Relaxed crystal structures

PtPoI (P42/mmc), relaxed in r2SCAN+rVV10:
{"group": "P4_2/mmc", "cell": {"a": 7.935, "c": 5.877}, "sites": [["Pt", "4j", 0.2525, 0, 0], ["Po", "4l", 0.226, 0, 0.5], ["I", "4k", 0.239, 0.5, 0.5]]}

BaPoI (P4/nmm), relaxed in r2SCAN+rVV10:
{"group": "P4/nmm", "origin": 1, "cell": {"a": 4.907, "c": 9.964}, "sites": [["Ba", "2c", 0, 0.5, 0.2636], ["Po", "2a", 0, 0, 0], ["I", "2c", 0, 0.5, 0.6272]]}

CaPoI (P4/nmm), relaxed in r2SCAN+rVV10:
{"group": "P4/nmm", "origin": 1, "cell": {"a": 4.751, "c": 9.035}, "sites": [["Ca", "2c", 0, 0.5, 0.2614], ["Po", "2a", 0, 0, 0], ["I", "2c", 0, 0.5, 0.6219]]}

SrBiI (P4/nmm), relaxed in PBE:
{"group": "P4/nmm", "origin": 1, "cell": {"a": 4.625, "c": 10.231}, "sites": [["Sr", "2c", 0, 0.5, 0.266], ["Bi", "2a", 0, 0, 0], ["I", "2c", 0, 0.5, 0.6215]]}

NaPoI (P4/nmm), relaxed in PBE:
{"group": "P4/nmm", "origin": 1, "cell": {"a": 4.499, "c": 12.728}, "sites": [["Na", "2c", 0, 0.5, 0.3878], ["Po", "2a", 0, 0, 0], ["I", "2c", 0, 0.5, 0.639]]}

AgPoI (P4/nmm), relaxed in r2SCAN+rVV10:
{"group": "P4/nmm", "origin": 1, "cell": {"a": 4.423, "c": 11.232}, "sites": [["Ag", "2b", 0, 0, 0.5], ["Po", "2a", 0, 0, 0], ["I", "2c", 0, 0.5, 0.6661]]}

SrBiI (I4/mmm), relaxed in r2SCAN+rVV10:
{"group": "I4/mmm", "cell": {"a": 4.569, "c": 20.144}, "sites": [["Sr", "4e", 0, 0, 0.1334], ["Bi", "4c", 0, 0.5, 0], ["I", "4e", 0, 0, 0.3104]]}

SrSbI (P4/nmm), relaxed in r2SCAN+rVV10:
{"group": "P4/nmm", "origin": 1, "cell": {"a": 4.442, "c": 10.208}, "sites": [["Sr", "2c", 0, 0.5, 0.2577], ["Sb", "2a", 0, 0, 0], ["I", "2c", 0, 0.5, 0.6227]]}

SrPbI (P4/nmm), relaxed in r2SCAN+rVV10:
{"group": "P4/nmm", "origin": 1, "cell": {"a": 4.493, "c": 10.478}, "sites": [["Sr", "2c", 0, 0.5, 0.2662], ["Pb", "2a", 0, 0, 0], ["I", "2c", 0, 0.5, 0.6166]]}
